Relaxed surfaces of Te3BiSc (R3m)

Miller indices refer to the conventional cell with roughly a = 4.2 Å, c = 31.6 Å. A slab's termination, or an adsorbate's site, needn't be the most stable one. Unless it was free, the lattice is the bulk crystal's, which may come from another functional.

A (0001) slab (1 Bi, 1 Sc and 3 Te atoms), relaxed in r2SCAN with the first atom held:
5
Lattice="4.2783 0 0 -2.1392 3.7051 0 0 0 22.1338" pbc="T T F"
Te 0 2.47 10.724
Te 0 0 7.457
Sc 2.139 1.235 8.891
Bi 0 0 12.881
Te 2.139 1.235 14.613

A (11-20) slab (6 Bi, 6 Sc and 18 Te atoms), relaxed in r2SCAN with the first 10 atoms held:
30
Lattice="7.4102 0 0 2.4701 10.5342 0 0 0 25.5958" pbc="T T F"
Te 0 0 11.728
Bi 4.94 2.227 11.728
Te 2.47 3.96 11.728
Te 7.41 7.26 11.728
Sc 4.94 8.74 11.728
Te 3.705 0 13.867
Bi 1.235 2.227 13.867
Te 6.175 3.96 13.867
Te 3.705 7.26 13.867
Sc 8.645 8.74 13.867
Te 2.422 3.683 7.231
Te 7.277 7.374 7.274
Bi 4.727 2.037 7.446
Te 2.691 10.348 7.435
Sc 4.938 8.639 7.912
Te 6.135 3.778 9.328
Bi 1.189 2.075 9.358
Sc 8.669 8.602 9.393
Te 3.878 0.001 9.542
Te 3.688 7.046 9.76
Te 7.393 7.046 15.835
Te 0.173 0.001 16.054
Bi 4.894 2.075 16.238
Sc 4.964 8.602 16.202
Te 2.43 3.778 16.268
Sc 8.643 8.639 17.683
Bi 1.022 2.037 18.149
Te 6.396 10.348 18.16
Te 3.572 7.374 18.322
Te 6.127 3.683 18.365

A (0 1 -1 11) slab (6 Bi, 6 Sc and 18 Te atoms), relaxed in r2SCAN with the first 14 atoms held:
30
Lattice="4.2783 0 0 2.1392 17.1911 0 0 0 28.9414" pbc="T T F"
Bi 4.278 7.82 11.797
Te 2.139 15.784 11.991
Sc 2.139 0.475 12.403
Te 2.139 9.857 12.41
Te 4.278 2.551 13.065
Bi 2.139 4.892 14.068
Te 4.278 12.856 14.261
Te 4.278 6.929 14.68
Sc 2.139 14.738 14.674
Te 4.278 16.814 15.335
Bi 4.278 1.964 16.338
Te 2.139 9.928 16.532
Sc 4.278 11.81 16.944
Te 2.139 4.001 16.951
Te 4.28 4.494 7.471
Sc 2.141 6.281 8.263
Te 4.28 8.276 8.557
Bi 2.142 10.93 9.582
Te 2.139 1.44 9.715
Te 4.281 12.85 9.965
Sc 4.279 3.313 10.074
Te 2.14 5.342 10.924
Te 2.138 13.883 17.738
Bi 4.28 16.32 18.639
Te 4.279 7.058 19.109
Sc 2.14 8.822 19.118
Te 4.279 1.122 19.264
Te 4.276 10.911 19.898
Bi 2.136 13.176 20.608
Te 4.275 15.204 21.42

A (01-18) slab (6 Bi, 6 Sc and 18 Te atoms), relaxed in r2SCAN with the first 10 atoms held:
30
Lattice="4.2783 0 0 0 14.4426 0 0 0 29.7577" pbc="T T F"
Te 0 0.226 12.855
Sc 2.139 2.15 12.966
Te 0 4.304 13.293
Bi 2.139 6.773 13.916
Te 0 8.882 14.2
Te 2.139 12.134 15.557
Sc 0 14.058 15.669
Te 2.139 1.769 15.996
Bi 0 4.238 16.618
Te 2.139 6.347 16.903
Te 0 5.208 7.421
Te 0 9.134 7.825
Sc 2.139 7.083 7.91
Bi 2.139 11.986 8.309
Te 0 13.939 8.429
Te 2.139 2.622 10.151
Sc 0 4.526 10.215
Te 2.139 6.656 10.683
Bi 0 9.255 10.987
Te 2.139 11.345 11.244
Te 0 9.486 17.975
Sc 2.139 11.33 18.363
Te 0 13.516 18.795
Bi 2.139 1.745 19.301
Te 0 3.81 19.659
Sc 0 8.752 20.699
Te 2.139 6.974 20.917
Te 2.139 10.863 21.334
Bi 0 13.301 21.72
Te 2.139 0.952 22.223
